Relaxed structures: F-43m GaAs(110) on I4/mmm Sr2ZnN2(001)

2 cells of GaAs(110) on 3 of Sr2ZnN2(001), with [1-10] along [010]; the film is strained by +2.0% and −3.9% in the plane and +0.0% along its normal. The learned potential PET-MAD placed the film on the substrate, for up to three pairs of terminations. DFT then relaxed up to 6 Å on each side of the interface, with the rest of the substrate held and the rest of the film rigid, and the same atoms of each slab alone.

The interface (24 As, 24 Ga, 24 N, 24 Sr and 12 Zn atoms), relaxed in r2SCAN+rVV10:
108
Lattice="3.8412 0 0 0 11.5236 0 0 0 64" pbc="T T F"
Sr 0.005 0.002 7.565
Sr 0.005 3.843 7.565
Sr 0.005 7.684 7.565
N 1.924 1.92 7.855
N 1.924 5.762 7.855
N 1.924 9.603 7.855
Zn 1.922 1.922 9.675
Zn 1.922 5.763 9.675
Zn 1.922 9.604 9.675
N 1.92 1.92 11.499
N 1.92 5.762 11.499
N 1.92 9.603 11.499
Sr 3.837 0 11.681
Sr 3.837 3.841 11.681
Sr 3.837 7.682 11.681
Sr 1.921 1.921 14.025
Sr 1.921 5.762 14.025
Sr 1.921 9.603 14.025
N 0 0 14.221
N 0 3.841 14.221
N 0 7.682 14.221
Zn 0 0 16.048
Zn 0 3.841 16.048
Zn 0 7.682 16.048
N 0 0 17.874
N 0 3.841 17.874
N 0 7.682 17.874
Sr 1.921 1.921 18.07
Sr 1.921 5.762 18.07
Sr 1.921 9.603 18.07
Sr 0 0 20.417
Sr 0 3.841 20.417
Sr 0 7.682 20.417
N 1.921 1.921 20.613
N 1.921 5.762 20.613
N 1.921 9.603 20.613
Zn 1.921 1.921 22.439
Zn 1.921 5.762 22.439
Zn 1.921 9.603 22.439
N 1.921 1.921 24.266
N 1.921 5.762 24.266
N 1.921 9.603 24.266
Sr 0 0 24.462
Sr 0 3.841 24.462
Sr 0 7.682 24.462
Sr 1.919 1.916 26.825
Sr 1.919 5.76 26.82
Sr 1.919 9.605 26.812
N 3.84 -0.001 26.967
N 3.84 3.839 27.009
N 3.84 7.682 26.968
Zn 3.836 3.811 28.84
Zn 3.836 7.711 28.792
Zn 3.836 11.509 28.793
N 3.831 7.694 30.595
N 3.83 11.508 30.594
N 3.831 3.808 30.653
Sr 1.912 5.775 30.91
Sr 1.91 1.868 31.027
Sr 1.911 9.604 31.008
As 1.892 0.053 33.907
As 1.89 5.779 34.047
Ga 3.813 10.238 34.394
Ga 3.81 4.498 34.625
Ga 1.891 1.184 36.087
Ga 1.89 7.077 36.141
As 3.811 8.551 36.149
As 3.811 2.68 36.183
As 1.89 5.641 38.143
As 1.89 11.387 38.149
Ga 3.811 4.155 38.169
Ga 3.81 9.921 38.181
Ga 1.89 1.268 40.161
As 3.811 2.738 40.161
Ga 1.89 7.03 40.161
As 3.811 8.5 40.161
Ga 3.811 4.149 42.16
As 1.89 5.619 42.16
Ga 3.811 9.911 42.16
As 1.89 11.381 42.16
Ga 1.89 1.268 44.158
As 3.811 2.738 44.158
Ga 1.89 7.03 44.158
As 3.811 8.5 44.158
Ga 3.811 4.149 46.156
As 1.89 5.619 46.156
Ga 3.811 9.911 46.156
As 1.89 11.381 46.156
Ga 1.89 1.268 48.154
As 3.811 2.738 48.154
Ga 1.89 7.03 48.154
As 3.811 8.5 48.154
Ga 3.811 4.149 50.153
As 1.89 5.619 50.153
Ga 3.811 9.911 50.153
As 1.89 11.381 50.153
Ga 1.893 1.285 52.131
Ga 1.893 7.047 52.131
As 3.813 2.766 52.168
As 3.813 8.528 52.168
As 1.896 5.608 54.124
As 1.896 11.37 54.124
Ga 3.817 4.132 54.239
Ga 3.817 9.894 54.239
Ga 1.89 1.676 55.693
Ga 1.89 7.438 55.693
As 3.811 2.912 56.389
As 3.811 8.674 56.389

The strained slab of F-43m GaAs(110) alone (24 As and 24 Ga atoms), relaxed in r2SCAN+rVV10:
48
Lattice="3.8412 0 0 0 11.5236 0 0 0 35.84" pbc="T T F"
As 1.869 0.028 6.689
As 1.871 5.791 6.689
Ga 3.791 4.555 7.383
Ga 3.789 10.316 7.383
Ga 1.877 1.247 8.838
Ga 1.878 7.009 8.838
As 3.797 2.725 8.951
As 3.798 8.486 8.951
Ga 3.795 4.159 10.946
As 1.874 5.64 10.908
Ga 3.793 9.921 10.946
As 1.872 11.401 10.908
Ga 1.871 1.264 12.924
As 3.792 2.734 12.924
Ga 1.871 7.025 12.924
As 3.792 8.495 12.924
Ga 3.791 4.144 14.922
As 1.871 5.614 14.922
Ga 3.791 9.906 14.922
As 1.871 11.376 14.922
Ga 1.871 1.264 16.92
As 3.792 2.734 16.92
Ga 1.871 7.025 16.92
As 3.792 8.495 16.92
Ga 3.791 4.144 18.919
As 1.871 5.614 18.919
Ga 3.791 9.906 18.919
As 1.871 11.376 18.919
Ga 1.871 1.264 20.917
As 3.792 2.734 20.917
Ga 1.871 7.025 20.917
As 3.792 8.495 20.917
Ga 3.791 4.144 22.915
As 1.871 5.614 22.915
Ga 3.791 9.906 22.915
As 1.871 11.376 22.915
Ga 1.874 1.28 24.893
As 3.794 2.761 24.93
Ga 1.874 7.042 24.893
As 3.794 8.523 24.93
As 1.876 5.604 26.886
As 1.876 11.365 26.886
Ga 3.798 4.127 27.002
Ga 3.798 9.889 27.002
Ga 1.87 1.671 28.456
Ga 1.87 7.433 28.456
As 3.792 2.907 29.151
As 3.792 8.669 29.151
